Relaxed structures from a DFT study of the etch step *GaF3 + HF(g) → *GaF3-F + H (on 1 O) (HF splitting its H-F bond) on fluorinated β-Ga2O3(010), with 2.9 terminal F and 8.7 bridging F per nm²

They can include metastable forms, forms that only their symmetry keeps from distorting, and reference structures, such as a clean host or a free molecule. Many lattices were held, and may come from another functional. Learned potentials proposed many of the starting structures, and made any amorphous part.

A slab (33 F, 48 Ga, 1 H and 56 O atoms), relaxed in r2SCAN+rVV10 with the first 48 atoms held:
138
Lattice="11.595 0 0 -2.9132 11.8541 0 0 0 25" pbc="T T F"
F 0.421 1.846 6.002
F 6.207 1.847 6.006
F 2.45 10.017 6.001
F 8.243 10.016 6
F 1.438 5.93 6.186
F 7.235 5.929 6.186
F 4.337 5.929 6.371
F 10.134 5.93 6.371
Ga 0.072 5.023 7.224
Ga 5.868 5.022 7.224
Ga 2.802 6.839 7.224
Ga 8.6 6.838 7.224
F 1.545 0.019 7.572
F 7.342 0.02 7.572
Ga 1.18 1.976 7.566
Ga 6.975 1.976 7.567
O 1.456 3.825 7.609
F 4.438 3.794 7.647
O 7.253 3.825 7.608
F 10.237 3.793 7.646
O 1.418 8.035 7.608
O 7.216 8.034 7.609
F -1.565 8.067 7.646
F 4.232 8.066 7.645
Ga 1.692 9.885 7.566
Ga 7.489 9.884 7.566
F 1.327 11.842 7.574
F 7.126 11.844 7.573
O 0.003 5.939 8.832
O 2.871 5.923 8.832
O 5.801 5.938 8.832
O 8.669 5.922 8.832
O 2.711 2.022 8.922
O 8.508 2.022 8.923
Ga 2.882 4.02 8.894
Ga 8.68 4.019 8.893
Ga -0.009 7.841 8.893
Ga 5.79 7.84 8.894
O 0.161 9.838 8.921
O 5.959 9.839 8.92
Ga 4.268 1.071 9.055
Ga 10.066 1.071 9.054
O 0.104 1.823 9.086
O 5.9 1.823 9.087
O 2.77 10.037 9.085
O 8.567 10.038 9.085
Ga -1.396 10.79 9.053
Ga 4.402 10.79 9.053
Ga -0.037 4.844 10.325
Ga 5.759 4.845 10.332
Ga 2.91 7.017 10.322
Ga 8.721 7.013 10.327
O 4.151 3.955 10.4
O 9.954 3.961 10.379
O -1.28 7.918 10.378
O 4.52 7.895 10.382
O 1.546 3.846 10.482
O 7.334 3.843 10.471
O 1.343 8.032 10.475
O 7.133 7.997 10.47
O 4.261 0.092 10.633
O 10.064 0.051 10.586
Ga 1.345 1.865 10.558
Ga 7.124 1.853 10.572
Ga 1.529 10.028 10.576
Ga 7.328 9.993 10.564
O -1.39 11.813 10.586
O 4.411 11.795 10.594
O 0.069 5.899 11.845
Ga 2.982 4.084 11.927
Ga 8.77 4.073 11.901
O 5.828 5.832 11.903
O 2.825 5.999 11.876
O 8.599 5.985 11.863
Ga -0.099 7.819 11.904
Ga 5.714 7.763 11.898
O 8.582 2.079 11.986
O 0.09 9.812 12.002
O 5.903 9.77 11.986
Ga 10.144 1.066 12.132
O 0.14 1.984 12.056
O 5.965 1.967 12.1
O 2.782 2.087 12.067
O 2.688 9.941 12.108
O 8.515 9.873 12.076
Ga -1.494 10.79 12.132
Ga 4.326 10.767 12.141
Ga 4.367 1.07 12.234
O 10.018 4.133 13.378
Ga 5.829 4.8 13.438
Ga 0.028 4.932 13.399
Ga 8.62 6.97 13.418
Ga 2.828 7.096 13.36
O -1.343 7.725 13.381
O 4.478 7.797 13.358
Ga 1.372 1.922 13.527
O 7.429 3.913 13.533
O 1.576 3.952 13.511
O 4.162 4.085 13.505
O 7.062 7.92 13.531
O 1.242 7.977 13.507
O 1.455 0.023 13.623
Ga 7.276 1.889 13.573
Ga 7.249 9.932 13.563
Ga 1.439 9.998 13.62
O 4.397 11.836 13.638
O 7.243 11.842 13.629
O 4.342 0.067 13.811
F 5.791 2.143 14.776
F -0.093 2.164 14.822
F 3.016 9.674 14.781
F 8.796 9.702 14.812
O 8.702 2.102 14.852
Ga 8.955 3.952 14.913
Ga 2.937 4.126 14.927
F 5.863 5.91 14.917
F 8.569 5.907 14.922
F 0.145 5.968 14.916
F 2.868 6.073 14.884
Ga -0.278 7.908 14.913
Ga 5.543 7.875 14.901
O 0.017 9.745 14.875
O 5.872 9.718 14.885
O 2.734 2.148 14.965
Ga -1.388 10.936 15.237
Ga 10.076 0.901 15.255
Ga 4.5 10.902 15.254
Ga 4.457 0.907 15.52
H 2.36 2.043 15.863
F 11.582 0.012 16.093
F 3.106 11.721 16.181
F 2.745 0.004 16.295
F 5.867 11.835 16.3
F -1.118 7.77 16.445
F 9.76 4.089 16.462
F 4.768 7.76 16.468
F 2.584 4.195 16.63
F 4.408 1.864 16.99
